Relaxed point defects in Ag2In2Te3S (C2)

Each is one defect in a periodic cell, named by the atoms that it adds and removes. Nearby atoms may have rearranged, and its site needn't be the most stable one. Unless it was free, the lattice is the bulk crystal's, which may come from another functional.

One Ag vacancy (Ag15In16S8Te24), relaxed in r2SCAN+rVV10:
63
Lattice="0 -12.7324 0 -10.9974 6.3662 -5.6203 5.5108 -19.0986 -11.2688" pbc="T T T"
Te -5.467 -20.823 -16.871
In -4.915 -22.554 -14.712
In -4.876 -16.087 -14.644
S 0 -27.095 -14.069
S 0.014 -20.704 -14.062
S -6.868 -17.527 -14.058
S -6.814 -11.222 -13.939
In -1.995 -19.323 -13.406
In -2.027 -13.005 -13.39
Te 2.749 -24.063 -12.599
Te -4.133 -20.901 -12.575
Te 2.748 -17.712 -12.578
Te -4.364 -14.279 -12.594
Ag 0.652 -22.294 -12.198
Ag -6.221 -19.111 -12.187
Ag 0.641 -15.953 -12.207
Te 5.489 -20.829 -11.257
Te -1.414 -17.607 -11.257
Te -8.019 -14.395 -11.275
Te -1.367 -11.266 -11.262
Ag -3.442 -15.798 -10.479
Ag 3.516 -25.48 -10.299
Ag -3.49 -9.683 -10.263
Ag 3.521 -19.066 -10.221
Te -5.557 -11.503 -10.099
Te 1.417 -20.87 -9.91
Te 1.414 -14.516 -9.925
Te -5.461 -4.925 -9.913
In -7.565 -9.834 -9.152
In -0.769 -19.324 -9.117
In -0.751 -12.957 -9.103
In -7.662 -3.385 -9.113
S -2.753 -14.349 -8.474
S -2.764 -8.011 -8.481
S -9.62 -4.811 -8.416
In 2.203 -16.179 -7.808
In -4.746 -12.918 -7.846
In -4.739 -6.601 -7.801
In 2.171 -22.467 -7.715
Te -0.004 -17.699 -6.968
Te -0.008 -11.315 -6.954
Te -6.896 -8.172 -6.991
Te -6.872 -1.776 -6.946
Ag -2.11 -15.932 -6.619
Ag -2.114 -9.548 -6.587
Ag -8.971 -0.002 -6.586
Ag -8.993 -6.403 -6.539
Te 2.749 -14.457 -5.638
Te -4.129 -11.265 -5.644
Te -4.113 -4.918 -5.631
Ag 0.745 -12.751 -4.667
Ag -6.147 -9.565 -4.675
Ag 0.87 -6.468 -4.741
Ag -6.11 -3.195 -4.657
Te -1.355 -14.525 -4.306
Te -1.318 -8.138 -4.296
Te -8.208 -4.956 -4.275
Te -8.263 1.426 -4.267
In -3.511 -6.61 -3.468
In -3.506 -0.219 -3.481
S 1.395 -17.552 -2.856
In -0.578 -3.424 -2.159
In -0.611 -9.776 -2.138
